Relaxed structures from a DFT study of an adlayer of Cp on Al-terminated Al3Ta(110)

They can include metastable forms and reference structures, such as a clean host or a free molecule. Learned potentials proposed many of the starting structures, and made any amorphous part.

A slab (Al88C30H30Ta24), relaxed in rev-vdW-DF2 with the first 64 atoms held:
172
Lattice="13.8361 0 0 -3.2695 13.4442 0 0 0 27.5" pbc="T T F"
Al 2.39 0.84 6
Al 9.308 0.84 6
Al 0.252 2.521 6
Al 7.17 2.521 6
Al 5.032 4.201 6
Al 11.95 4.201 6
Al 2.893 5.882 6
Al 9.811 5.882 6
Al 0.755 7.562 6
Al 7.673 7.562 6
Al -1.383 9.243 6
Al 5.535 9.243 6
Al 3.397 10.923 6
Al 10.315 10.923 6
Al 1.259 12.604 6
Al 8.177 12.604 6
Al 0 0 7.36
Ta 6.918 0 7.36
Al 4.78 1.681 7.36
Ta 11.698 1.681 7.36
Ta 2.642 3.361 7.36
Al 9.56 3.361 7.36
Al 0.503 5.042 7.36
Ta 7.421 5.042 7.36
Ta -1.635 6.722 7.36
Al 5.283 6.722 7.36
Ta 3.145 8.403 7.36
Al 10.063 8.403 7.36
Al 1.007 10.083 7.36
Ta 7.925 10.083 7.36
Ta -1.131 11.764 7.36
Al 5.787 11.764 7.36
Al 2.39 0.84 8.72
Al 9.308 0.84 8.72
Al 0.252 2.521 8.72
Al 7.17 2.521 8.72
Al 5.032 4.201 8.72
Al 11.95 4.201 8.72
Al 2.893 5.882 8.72
Al 9.811 5.882 8.72
Al 0.755 7.562 8.72
Al 7.673 7.562 8.72
Al -1.383 9.243 8.72
Al 5.535 9.243 8.72
Al 3.397 10.923 8.72
Al 10.315 10.923 8.72
Al 1.259 12.604 8.72
Al 8.177 12.604 8.72
Ta 0 0 10.079
Al 6.918 0 10.079
Ta 4.78 1.681 10.079
Al 11.698 1.681 10.079
Al 2.642 3.361 10.079
Ta 9.56 3.361 10.079
Ta 0.503 5.042 10.079
Al 7.421 5.042 10.079
Al -1.635 6.722 10.079
Ta 5.283 6.722 10.079
Al 3.145 8.403 10.079
Ta 10.063 8.403 10.079
Ta 1.007 10.083 10.079
Al 7.925 10.083 10.079
Al -1.131 11.764 10.079
Ta 5.787 11.764 10.079
Al 2.401 0.837 11.432
Al 9.303 0.839 11.446
Al 0.252 2.52 11.412
Al 7.169 2.517 11.449
Al 5.028 4.204 11.428
Al 11.949 4.198 11.406
Al 2.897 5.886 11.428
Al 9.808 5.882 11.406
Al 0.757 7.567 11.431
Al 7.672 7.564 11.403
Al -1.376 9.246 11.43
Al 5.529 9.25 11.446
Al 10.317 10.928 11.431
Al 1.264 12.609 11.447
Al 8.177 12.602 11.431
Al 3.401 10.926 11.451
Ta 3.144 8.406 12.743
Ta -1.128 11.762 12.731
Ta 6.927 0.009 12.777
Ta 11.69 1.668 12.76
Ta 2.638 3.364 12.751
Ta 7.406 5.031 12.763
Ta -1.632 6.727 12.759
Ta 7.929 10.079 12.752
Al 9.536 3.331 12.943
Al 4.768 1.666 13.002
Al 0.514 5.061 13.018
Al 5.256 6.704 12.979
Al 10.084 8.424 13.023
Al 0.992 10.064 13.005
Al 5.775 11.74 13.008
Al 10.549 13.41 12.973
Al 0.256 2.529 14.027
Al 11.947 4.192 14.023
Al 9.809 5.875 14.024
Al 7.693 7.559 14.006
Al 2.351 0.793 14.143
Al 2.876 5.869 14.137
Al 10.296 10.913 14.15
Al 9.302 0.845 14.196
Al 7.173 2.53 14.207
Al 4.995 4.195 14.166
Al 0.745 7.558 14.157
Al -1.391 9.247 14.152
Al 5.516 9.194 14.185
Al 3.39 10.882 14.188
Al 1.235 12.57 14.179
Al 8.171 12.577 14.174
H 9.654 3.466 15.774
H 5.699 11.648 15.805
H 3.583 1.902 15.935
H 0.876 9.806 16.094
H 5.464 0.088 16.241
H 12.582 0.271 16.195
C 3.371 0.863 16.184
C 9.01 2.674 16.152
H 3.412 6.953 16.219
C 5.103 10.808 16.152
H -2.63 11.902 16.152
C 4.724 5.157 16.342
H 5.696 5.645 16.25
C 3.451 5.863 16.257
C 0.178 8.989 16.253
C 10.154 11.626 16.252
C 9.116 12.65 16.336
C 1.133 13.292 16.322
C 0.52 7.624 16.445
C -1.232 9.116 16.407
H 10.471 1.065 16.55
C 9.426 1.358 16.493
C 7.645 2.818 16.515
H 6.659 9.25 16.475
C 5.602 9.505 16.461
H 7.14 3.781 16.572
H 1.533 7.292 16.65
H -1.711 10.073 16.589
C 3.742 10.864 16.567
H 3.176 11.787 16.667
C -0.685 6.92 16.774
C -1.74 7.817 16.754
C 2.232 0.407 16.893
C 2.475 5.02 16.87
H 11.049 7.566 16.92
H 1.287 0.943 16.989
C 4.468 3.928 16.994
H 1.414 5.231 16.968
H -0.766 5.851 16.963
C 9.674 10.503 16.99
H 10.192 9.56 17.135
C 8.068 12.107 17.12
C 0.586 12.27 17.147
C 8.324 0.726 17.163
C 7.255 1.608 17.181
H 5.206 3.174 17.245
C 4.568 8.813 17.161
C 3.441 9.624 17.214
C 3.092 3.845 17.291
H 7.159 12.619 17.418
C 8.406 10.795 17.492
H 1.112 11.386 17.499
C -0.737 12.596 17.463
H 6.284 1.412 17.629
H 4.67 7.824 17.6
H 5.046 13.163 17.574
H 2.496 9.365 17.686
H 2.596 3.002 17.765
H 7.788 10.13 18.09
H -1.413 11.995 18.068

A slab (Al88C35H35Ta24), relaxed in rev-vdW-DF2 with the first 64 atoms held:
182
Lattice="13.8361 0 0 -3.2695 13.4442 0 0 0 27.5" pbc="T T F"
Al 2.39 0.84 6
Al 9.308 0.84 6
Al 0.252 2.521 6
Al 7.17 2.521 6
Al 5.032 4.201 6
Al 11.95 4.201 6
Al 2.893 5.882 6
Al 9.811 5.882 6
Al 0.755 7.562 6
Al 7.673 7.562 6
Al -1.383 9.243 6
Al 5.535 9.243 6
Al 3.397 10.923 6
Al 10.315 10.923 6
Al 1.259 12.604 6
Al 8.177 12.604 6
Al 0 0 7.36
Ta 6.918 0 7.36
Al 4.78 1.681 7.36
Ta 11.698 1.681 7.36
Ta 2.642 3.361 7.36
Al 9.56 3.361 7.36
Al 0.503 5.042 7.36
Ta 7.421 5.042 7.36
Ta -1.635 6.722 7.36
Al 5.283 6.722 7.36
Ta 3.145 8.403 7.36
Al 10.063 8.403 7.36
Al 1.007 10.083 7.36
Ta 7.925 10.083 7.36
Ta -1.131 11.764 7.36
Al 5.787 11.764 7.36
Al 2.39 0.84 8.72
Al 9.308 0.84 8.72
Al 0.252 2.521 8.72
Al 7.17 2.521 8.72
Al 5.032 4.201 8.72
Al 11.95 4.201 8.72
Al 2.893 5.882 8.72
Al 9.811 5.882 8.72
Al 0.755 7.562 8.72
Al 7.673 7.562 8.72
Al -1.383 9.243 8.72
Al 5.535 9.243 8.72
Al 3.397 10.923 8.72
Al 10.315 10.923 8.72
Al 1.259 12.604 8.72
Al 8.177 12.604 8.72
Ta 0 0 10.079
Al 6.918 0 10.079
Ta 4.78 1.681 10.079
Al 11.698 1.681 10.079
Al 2.642 3.361 10.079
Ta 9.56 3.361 10.079
Ta 0.503 5.042 10.079
Al 7.421 5.042 10.079
Al -1.635 6.722 10.079
Ta 5.283 6.722 10.079
Al 3.145 8.403 10.079
Ta 10.063 8.403 10.079
Ta 1.007 10.083 10.079
Al 7.925 10.083 10.079
Al -1.131 11.764 10.079
Ta 5.787 11.764 10.079
Al 2.397 0.844 11.43
Al 9.306 0.842 11.431
Al 7.172 2.518 11.436
Al 5.025 4.204 11.436
Al 11.955 4.197 11.432
Al 2.895 5.879 11.447
Al 9.81 5.882 11.409
Al 0.753 7.567 11.426
Al 7.672 7.563 11.402
Al -1.375 9.248 11.43
Al 5.531 9.245 11.439
Al 3.404 10.919 11.444
Al 10.315 10.93 11.435
Al 1.259 12.614 11.436
Al 8.181 12.602 11.44
Al 0.25 2.525 11.452
Ta 11.692 1.676 12.738
Ta 12.194 6.722 12.747
Ta 3.139 8.398 12.744
Ta -1.13 11.771 12.732
Ta 3.65 13.437 12.743
Ta 2.643 3.365 12.763
Ta 7.408 5.027 12.759
Ta 7.932 10.08 12.756
Al 4.775 1.668 12.983
Al 9.537 3.329 12.967
Al 0.483 5.018 12.996
Al 5.255 6.696 12.956
Al 10.082 8.424 13.023
Al 0.989 10.068 12.989
Al 5.771 11.731 12.987
Al 10.546 13.42 12.985
Al 9.815 5.891 14.023
Al 7.687 7.557 14.007
Al 2.377 0.817 14.135
Al 9.279 0.808 14.141
Al 11.913 4.161 14.146
Al 0.731 7.553 14.14
Al -1.394 9.23 14.143
Al 0.209 2.48 14.201
Al 7.155 2.485 14.185
Al 5.013 4.203 14.178
Al 2.873 5.869 14.189
Al 5.515 9.196 14.171
Al 3.388 10.868 14.18
Al 10.298 10.914 14.16
Al 1.241 12.574 14.155
Al 8.169 12.6 14.179
H 5.297 6.719 15.716
H 5.853 11.498 15.69
H -0.34 5.221 15.829
H -3.229 13.276 15.811
H 3.739 1.965 15.946
H 10.16 2.076 16.041
H 5.579 0.094 16.144
C 4.658 5.929 16.103
C 5.192 10.732 16.087
C 9.92 12.498 16.133
C 3.523 0.93 16.202
C 9.144 1.737 16.248
H 8.118 3.727 16.161
C -0.72 4.256 16.155
H 1.485 8.88 16.168
C -0.736 9.248 16.237
H -0.689 10.339 16.202
C 1.246 13.315 16.234
C 8.007 2.648 16.292
C 0.488 8.457 16.299
C 0.106 3.088 16.4
H 1.196 3.136 16.392
C 3.275 6.066 16.436
C 10.277 11.153 16.433
H 2.775 7.03 16.47
H -2.53 10.823 16.516
C 3.836 10.944 16.492
H 3.379 11.928 16.533
C 8.559 12.685 16.505
H 11.374 0.223 16.605
H 6.147 4.384 16.625
C 5.1 4.663 16.562
H 6.621 9.086 16.568
C 5.593 9.446 16.557
C 11.869 4.04 16.793
H 11.04 4.747 16.818
C 2.406 0.477 16.936
C -1.742 8.486 16.908
C 8.794 0.6 17.017
C 0.179 7.274 17.007
H 11.054 8.771 17.036
C 0.689 12.259 17.016
H 1.513 1.057 17.139
C 7.016 2.016 17.097
C 9.146 10.541 17.062
C 8.122 11.473 17.125
C 13.174 2.226 17.24
C 2.912 4.904 17.19
H 6.151 13.179 17.206
C 4.01 4.059 17.267
H 0.878 6.485 17.264
C -1.188 7.285 17.343
C 4.515 8.917 17.32
C 3.458 9.82 17.287
H 1.184 11.32 17.252
H 6.041 2.419 17.351
H 9.093 9.517 17.427
C -0.601 12.619 17.411
C 7.491 0.766 17.509
C 11.921 2.793 17.458
H 1.94 4.713 17.639
H 7.146 11.299 17.568
H 13.492 1.273 17.655
H 4.03 3.103 17.785
H 2.515 9.699 17.815
H 12.12 6.488 17.859
H 4.529 7.97 17.852
H -1.286 12.009 17.997
H 6.945 0.05 18.12
H 11.121 2.357 18.051

A slab (Al88C35H35Ta24), relaxed in rev-vdW-DF2 with the first 64 atoms held:
182
Lattice="13.8361 0 0 -3.2695 13.4442 0 0 0 27.5" pbc="T T F"
Al 2.39 0.84 6
Al 9.308 0.84 6
Al 0.252 2.521 6
Al 7.17 2.521 6
Al 5.032 4.201 6
Al 11.95 4.201 6
Al 2.893 5.882 6
Al 9.811 5.882 6
Al 0.755 7.562 6
Al 7.673 7.562 6
Al -1.383 9.243 6
Al 5.535 9.243 6
Al 3.397 10.923 6
Al 10.315 10.923 6
Al 1.259 12.604 6
Al 8.177 12.604 6
Al 0 0 7.36
Ta 6.918 0 7.36
Al 4.78 1.681 7.36
Ta 11.698 1.681 7.36
Ta 2.642 3.361 7.36
Al 9.56 3.361 7.36
Al 0.503 5.042 7.36
Ta 7.421 5.042 7.36
Ta -1.635 6.722 7.36
Al 5.283 6.722 7.36
Ta 3.145 8.403 7.36
Al 10.063 8.403 7.36
Al 1.007 10.083 7.36
Ta 7.925 10.083 7.36
Ta -1.131 11.764 7.36
Al 5.787 11.764 7.36
Al 2.39 0.84 8.72
Al 9.308 0.84 8.72
Al 0.252 2.521 8.72
Al 7.17 2.521 8.72
Al 5.032 4.201 8.72
Al 11.95 4.201 8.72
Al 2.893 5.882 8.72
Al 9.811 5.882 8.72
Al 0.755 7.562 8.72
Al 7.673 7.562 8.72
Al -1.383 9.243 8.72
Al 5.535 9.243 8.72
Al 3.397 10.923 8.72
Al 10.315 10.923 8.72
Al 1.259 12.604 8.72
Al 8.177 12.604 8.72
Ta 0 0 10.079
Al 6.918 0 10.079
Ta 4.78 1.681 10.079
Al 11.698 1.681 10.079
Al 2.642 3.361 10.079
Ta 9.56 3.361 10.079
Ta 0.503 5.042 10.079
Al 7.421 5.042 10.079
Al -1.635 6.722 10.079
Ta 5.283 6.722 10.079
Al 3.145 8.403 10.079
Ta 10.063 8.403 10.079
Ta 1.007 10.083 10.079
Al 7.925 10.083 10.079
Al -1.131 11.764 10.079
Ta 5.787 11.764 10.079
Al 2.397 0.844 11.431
Al 9.305 0.842 11.431
Al 7.172 2.518 11.435
Al 5.025 4.204 11.437
Al 11.956 4.197 11.432
Al 2.895 5.879 11.447
Al 9.81 5.882 11.409
Al 0.753 7.566 11.427
Al 7.672 7.563 11.404
Al -1.376 9.247 11.429
Al 5.532 9.245 11.436
Al 3.404 10.919 11.446
Al 10.315 10.93 11.435
Al 1.259 12.614 11.435
Al 8.181 12.602 11.439
Al 0.25 2.525 11.452
Ta 11.692 1.675 12.738
Ta 12.194 6.721 12.747
Ta 3.14 8.398 12.743
Ta -1.13 11.77 12.732
Ta 3.649 13.437 12.743
Ta 2.643 3.366 12.763
Ta 7.408 5.027 12.759
Ta 7.932 10.08 12.756
Al 4.775 1.67 12.982
Al 9.538 3.329 12.967
Al 0.483 5.018 12.997
Al 5.255 6.696 12.957
Al 10.081 8.423 13.023
Al 0.99 10.068 12.989
Al 5.77 11.733 12.986
Al 10.547 13.419 12.985
Al 9.814 5.891 14.022
Al 7.685 7.559 14.01
Al 2.376 0.817 14.136
Al 9.279 0.806 14.143
Al 11.912 4.16 14.147
Al 0.732 7.552 14.142
Al -1.393 9.229 14.142
Al 0.207 2.479 14.201
Al 7.156 2.486 14.183
Al 5.015 4.203 14.181
Al 2.874 5.869 14.188
Al 5.515 9.198 14.161
Al 3.385 10.867 14.186
Al 10.298 10.913 14.16
Al 1.239 12.576 14.151
Al 8.171 12.6 14.178
H 5.282 6.737 15.716
H 5.917 11.426 15.69
H -0.335 5.213 15.827
H 10.588 13.286 15.81
H 3.707 1.977 15.954
H 10.172 2.039 16.049
H 5.572 0.126 16.129
C 4.652 5.94 16.104
C 5.224 10.689 16.087
C 9.91 12.501 16.133
C 3.504 0.936 16.202
C 9.15 1.713 16.247
H 8.153 3.72 16.154
C -0.719 4.25 16.155
H 1.495 8.858 16.177
C -0.722 9.245 16.237
H -0.668 10.336 16.198
C 1.242 13.336 16.227
C 8.029 2.643 16.293
C 0.495 8.442 16.301
C 0.102 3.079 16.404
H 1.193 3.123 16.399
C 3.27 6.063 16.44
C 10.282 11.158 16.426
H 2.759 7.021 16.474
H -2.521 10.841 16.507
C 3.864 10.955 16.46
H 3.453 11.961 16.498
C 8.55 12.675 16.516
H 11.356 0.208 16.62
H 6.158 4.407 16.617
C 5.108 4.676 16.557
H 6.585 8.999 16.613
C 5.576 9.408 16.6
C 11.868 4.04 16.791
H 11.041 4.749 16.814
C 2.397 0.466 16.941
C -1.737 8.493 16.905
C 8.781 0.581 17.016
C 0.173 7.263 17.009
H 11.063 8.788 17.031
C 0.704 12.269 17.006
H 1.497 1.033 17.149
C 7.028 2.028 17.097
C 9.16 10.535 17.061
C 8.128 11.457 17.136
C 13.166 2.222 17.245
C 2.919 4.896 17.192
H 1.213 11.337 17.235
H 6.12 13.146 17.199
C 4.025 4.061 17.264
H 0.863 6.467 17.268
C -1.195 7.286 17.341
C 4.467 8.927 17.349
C 3.44 9.861 17.276
H 6.061 2.449 17.352
H 9.117 9.509 17.425
C -0.59 12.61 17.409
C 7.481 0.77 17.508
C 11.914 2.794 17.459
H 1.95 4.695 17.642
H 7.158 11.273 17.586
H 13.479 1.27 17.664
H 4.055 3.105 17.781
H 2.486 9.779 17.791
H 12.104 6.495 17.856
H 4.441 7.99 17.899
H -1.262 11.988 17.996
H 6.922 0.063 18.118
H 11.112 2.364 18.054

A slab (Al88C35H35Ta24), relaxed in rev-vdW-DF2 with the first 64 atoms held:
182
Lattice="13.8361 0 0 -3.2695 13.4442 0 0 0 27.5" pbc="T T F"
Al 2.39 0.84 6
Al 9.308 0.84 6
Al 0.252 2.521 6
Al 7.17 2.521 6
Al 5.032 4.201 6
Al 11.95 4.201 6
Al 2.893 5.882 6
Al 9.811 5.882 6
Al 0.755 7.562 6
Al 7.673 7.562 6
Al -1.383 9.243 6
Al 5.535 9.243 6
Al 3.397 10.923 6
Al 10.315 10.923 6
Al 1.259 12.604 6
Al 8.177 12.604 6
Al 0 0 7.36
Ta 6.918 0 7.36
Al 4.78 1.681 7.36
Ta 11.698 1.681 7.36
Ta 2.642 3.361 7.36
Al 9.56 3.361 7.36
Al 0.503 5.042 7.36
Ta 7.421 5.042 7.36
Ta -1.635 6.722 7.36
Al 5.283 6.722 7.36
Ta 3.145 8.403 7.36
Al 10.063 8.403 7.36
Al 1.007 10.083 7.36
Ta 7.925 10.083 7.36
Ta -1.131 11.764 7.36
Al 5.787 11.764 7.36
Al 2.39 0.84 8.72
Al 9.308 0.84 8.72
Al 0.252 2.521 8.72
Al 7.17 2.521 8.72
Al 5.032 4.201 8.72
Al 11.95 4.201 8.72
Al 2.893 5.882 8.72
Al 9.811 5.882 8.72
Al 0.755 7.562 8.72
Al 7.673 7.562 8.72
Al -1.383 9.243 8.72
Al 5.535 9.243 8.72
Al 3.397 10.923 8.72
Al 10.315 10.923 8.72
Al 1.259 12.604 8.72
Al 8.177 12.604 8.72
Ta 0 0 10.079
Al 6.918 0 10.079
Ta 4.78 1.681 10.079
Al 11.698 1.681 10.079
Al 2.642 3.361 10.079
Ta 9.56 3.361 10.079
Ta 0.503 5.042 10.079
Al 7.421 5.042 10.079
Al -1.635 6.722 10.079
Ta 5.283 6.722 10.079
Al 3.145 8.403 10.079
Ta 10.063 8.403 10.079
Ta 1.007 10.083 10.079
Al 7.925 10.083 10.079
Al -1.131 11.764 10.079
Ta 5.787 11.764 10.079
Al 2.396 0.841 11.442
Al 9.305 0.843 11.433
Al 0.252 2.526 11.439
Al 7.17 2.517 11.434
Al 5.026 4.202 11.439
Al 11.958 4.198 11.43
Al 2.895 5.879 11.445
Al 9.809 5.882 11.409
Al 0.753 7.569 11.432
Al 7.672 7.562 11.411
Al -1.377 9.248 11.424
Al 5.532 9.249 11.429
Al 3.404 10.924 11.44
Al 10.317 10.929 11.437
Al 1.256 12.611 11.444
Al 8.184 12.601 11.436
Ta 11.693 1.671 12.733
Ta 12.193 6.724 12.745
Ta 3.14 8.397 12.74
Ta -1.128 11.768 12.74
Ta 3.645 13.442 12.745
Ta 2.642 3.364 12.759
Ta 7.41 5.027 12.757
Ta 7.935 10.083 12.759
Al 4.763 1.658 12.993
Al 9.537 3.329 12.964
Al 0.486 5.026 12.993
Al 5.256 6.691 12.958
Al 10.077 8.419 13.023
Al 0.993 10.069 12.993
Al 5.776 11.746 12.984
Al 10.552 13.419 12.98
Al 9.809 5.891 14.024
Al 7.68 7.558 14.025
Al 11.901 4.158 14.139
Al -1.392 9.225 14.126
Al 5.516 9.196 14.136
Al 2.375 0.817 14.175
Al 9.281 0.815 14.152
Al 0.213 2.49 14.162
Al 7.161 2.488 14.175
Al 5.01 4.188 14.182
Al 2.882 5.869 14.184
Al 0.736 7.552 14.16
Al 3.384 10.883 14.165
Al 10.304 10.912 14.168
Al 1.234 12.581 14.181
Al 8.176 12.603 14.177
H 5.241 6.745 15.705
H 4.681 1.617 15.754
H 10.567 13.313 15.771
H -0.784 5.31 15.911
H 6.377 10.683 15.858
C 4.065 0.8 16.121
H 10.216 2.006 16.071
C 4.633 5.936 16.1
C 9.906 12.524 16.119
C 9.186 1.694 16.247
H 1.136 3.538 16.168
H 8.22 3.721 16.159
C -0.974 4.269 16.167
C -0.706 9.221 16.228
C 5.429 10.242 16.16
H -0.643 10.309 16.158
H 4.169 12.076 16.151
C 8.086 2.648 16.312
C 0.083 3.276 16.293
C 0.493 8.396 16.329
H 1.505 8.798 16.266
C 4.184 10.99 16.26
C 10.301 11.189 16.434
C 2.706 0.904 16.538
H 6.174 4.414 16.54
C 5.116 4.657 16.493
C 3.268 6.036 16.49
H 2.729 6.978 16.532
H -2.495 10.891 16.516
H 2.322 12.692 16.53
C 8.559 12.695 16.536
C 1.269 12.948 16.483
H 11.354 0.224 16.62
H 2.168 1.845 16.604
C -1.761 8.486 16.843
C 11.766 3.815 16.94
H 11.038 8.796 16.921
C 8.792 0.56 17.006
C 0.117 7.213 17.011
C 5.294 9.086 16.962
C 7.078 2.05 17.116
H 10.813 4.333 17.055
H 6.067 8.334 17.119
C 3.344 10.253 17.144
C 9.202 10.575 17.116
C -0.41 2.268 17.165
C 4.06 4.011 17.215
C 2.951 4.844 17.216
C 8.165 11.491 17.198
C 0.22 12.306 17.212
C -0.885 13.147 17.239
H 6.11 13.106 17.165
H 0.778 6.393 17.274
C -1.262 7.262 17.289
H 6.136 2.503 17.403
C 7.501 0.773 17.507
H 0.135 1.391 17.502
C 12.111 2.584 17.53
C 4.008 9.087 17.541
H 9.178 9.56 17.512
H 2.348 10.549 17.464
H 4.107 3.03 17.682
H 2.003 4.629 17.704
H 0.285 11.333 17.693
H 7.214 11.317 17.694
H -1.833 12.927 17.724
H 11.995 6.474 17.764
H 6.929 0.073 18.112
H 11.465 1.983 18.168
H 3.607 8.315 18.194

A slab (Al88C40H40Ta24), relaxed in rev-vdW-DF2 with the first 64 atoms held:
192
Lattice="13.8361 0 0 -3.2695 13.4442 0 0 0 27.5" pbc="T T F"
Al 2.39 0.84 6
Al 9.308 0.84 6
Al 0.252 2.521 6
Al 7.17 2.521 6
Al 5.032 4.201 6
Al 11.95 4.201 6
Al 2.893 5.882 6
Al 9.811 5.882 6
Al 0.755 7.562 6
Al 7.673 7.562 6
Al -1.383 9.243 6
Al 5.535 9.243 6
Al 3.397 10.923 6
Al 10.315 10.923 6
Al 1.259 12.604 6
Al 8.177 12.604 6
Al 0 0 7.36
Ta 6.918 0 7.36
Al 4.78 1.681 7.36
Ta 11.698 1.681 7.36
Ta 2.642 3.361 7.36
Al 9.56 3.361 7.36
Al 0.503 5.042 7.36
Ta 7.421 5.042 7.36
Ta -1.635 6.722 7.36
Al 5.283 6.722 7.36
Ta 3.145 8.403 7.36
Al 10.063 8.403 7.36
Al 1.007 10.083 7.36
Ta 7.925 10.083 7.36
Ta -1.131 11.764 7.36
Al 5.787 11.764 7.36
Al 2.39 0.84 8.72
Al 9.308 0.84 8.72
Al 0.252 2.521 8.72
Al 7.17 2.521 8.72
Al 5.032 4.201 8.72
Al 11.95 4.201 8.72
Al 2.893 5.882 8.72
Al 9.811 5.882 8.72
Al 0.755 7.562 8.72
Al 7.673 7.562 8.72
Al -1.383 9.243 8.72
Al 5.535 9.243 8.72
Al 3.397 10.923 8.72
Al 10.315 10.923 8.72
Al 1.259 12.604 8.72
Al 8.177 12.604 8.72
Ta 0 0 10.079
Al 6.918 0 10.079
Ta 4.78 1.681 10.079
Al 11.698 1.681 10.079
Al 2.642 3.361 10.079
Ta 9.56 3.361 10.079
Ta 0.503 5.042 10.079
Al 7.421 5.042 10.079
Al -1.635 6.722 10.079
Ta 5.283 6.722 10.079
Al 3.145 8.403 10.079
Ta 10.063 8.403 10.079
Ta 1.007 10.083 10.079
Al 7.925 10.083 10.079
Al -1.131 11.764 10.079
Ta 5.787 11.764 10.079
Al 2.396 0.841 11.427
Al 9.308 0.851 11.432
Al 0.248 2.528 11.443
Al 7.176 2.522 11.426
Al 5.022 4.201 11.438
Al 11.955 4.202 11.443
Al 2.891 5.878 11.443
Al 0.75 7.565 11.436
Al 7.673 7.561 11.357
Al -1.376 9.239 11.435
Al 5.531 9.243 11.442
Al 3.406 10.917 11.442
Al 10.317 10.927 11.437
Al 1.259 12.612 11.429
Al 8.183 12.605 11.434
Al 9.805 5.884 11.502
Ta 11.696 1.683 12.742
Ta 7.388 5.041 12.719
Ta 3.141 8.399 12.743
Ta 7.935 10.082 12.747
Ta -1.129 11.764 12.725
Ta 3.65 13.431 12.733
Ta 2.645 3.358 12.755
Ta 12.197 6.709 12.756
Al 4.77 1.659 12.984
Al 9.549 3.387 13.005
Al 0.49 5.021 12.987
Al 5.23 6.683 12.953
Al 0.99 10.061 12.98
Al 5.77 11.73 12.981
Al 10.554 13.423 12.966
Al 10.058 8.368 13.071
Al 7.631 7.56 13.909
Al 2.386 0.801 14.139
Al 9.278 0.808 14.14
Al 7.14 2.481 14.143
Al -1.404 9.211 14.141
Al 1.24 12.561 14.144
Al 0.237 2.494 14.178
Al 5.022 4.199 14.18
Al 11.935 4.176 14.179
Al 2.878 5.858 14.191
Al 0.728 7.542 14.154
Al 5.514 9.204 14.176
Al 3.389 10.87 14.182
Al 10.304 10.909 14.159
Al 8.17 12.598 14.163
Al 9.776 5.888 14.381
H 0.326 5.016 15.697
H 5.346 6.682 15.734
H 5.898 11.514 15.682
H 10.546 13.414 15.681
H 8.041 5.51 15.932
C 9.908 12.616 16.047
H 5.483 0.238 16.07
H 3.473 1.93 16.076
H 10.114 2.048 16.079
H 8.011 3.595 16.112
C -0.223 4.16 16.077
C 4.695 5.897 16.112
H -0.526 10.372 16.098
C 5.237 10.747 16.076
C 7.927 2.518 16.237
H 1.59 8.816 16.152
C -0.609 9.287 16.188
C 1.183 13.357 16.216
C 3.346 0.863 16.264
C 9.109 1.658 16.252
H 8.548 8.13 16.326
C 0.575 8.436 16.266
C 0.354 2.897 16.435
C 8.966 5.888 16.401
C 3.308 6.046 16.433
C 10.343 11.313 16.423
C 8.548 12.761 16.449
H 11.327 0.284 16.516
H 1.428 2.731 16.461
C 12.273 4.18 16.548
H 2.819 7.017 16.472
C 5.638 9.464 16.549
H -2.445 11.037 16.487
C 3.878 10.959 16.474
H 3.427 11.947 16.517
C 5.123 4.631 16.584
H 11.634 5.059 16.593
H 6.664 9.099 16.57
H 6.167 4.342 16.672
C 8.852 7.265 16.919
C -1.651 8.595 16.87
C 0.203 7.289 17.01
H 11.159 8.926 16.986
C 0.798 12.244 17.015
C 2.349 0.288 17.088
C 8.795 0.555 17.088
C 6.958 1.895 17.069
C 9.264 10.697 17.128
C 13.211 2.203 17.211
C 2.932 4.891 17.192
H 1.396 11.357 17.199
C 8.189 11.569 17.153
H 5.965 2.276 17.286
C 12.057 2.97 17.268
C 4.023 4.038 17.28
H 0.863 6.477 17.294
C -1.159 7.375 17.339
C 4.558 8.932 17.307
C 3.501 9.834 17.272
H 6.185 13.176 17.337
H 1.408 0.747 17.363
C -0.489 12.466 17.517
C 7.481 0.693 17.556
H 9.542 4.033 17.578
H 1.955 4.704 17.629
C 9.425 5.111 17.56
H 9.283 9.71 17.575
H 7.231 11.364 17.624
H 13.334 1.234 17.687
H 11.155 2.704 17.811
H 4.037 3.09 17.811
H 4.575 7.985 17.84
H 2.556 9.708 17.797
H 12.097 6.634 17.883
H -1.056 11.779 18.143
C 9.266 7.29 18.227
H 3.689 13.432 18.201
C 9.619 5.951 18.624
H 9.334 8.162 18.877
H 9.968 5.66 19.615
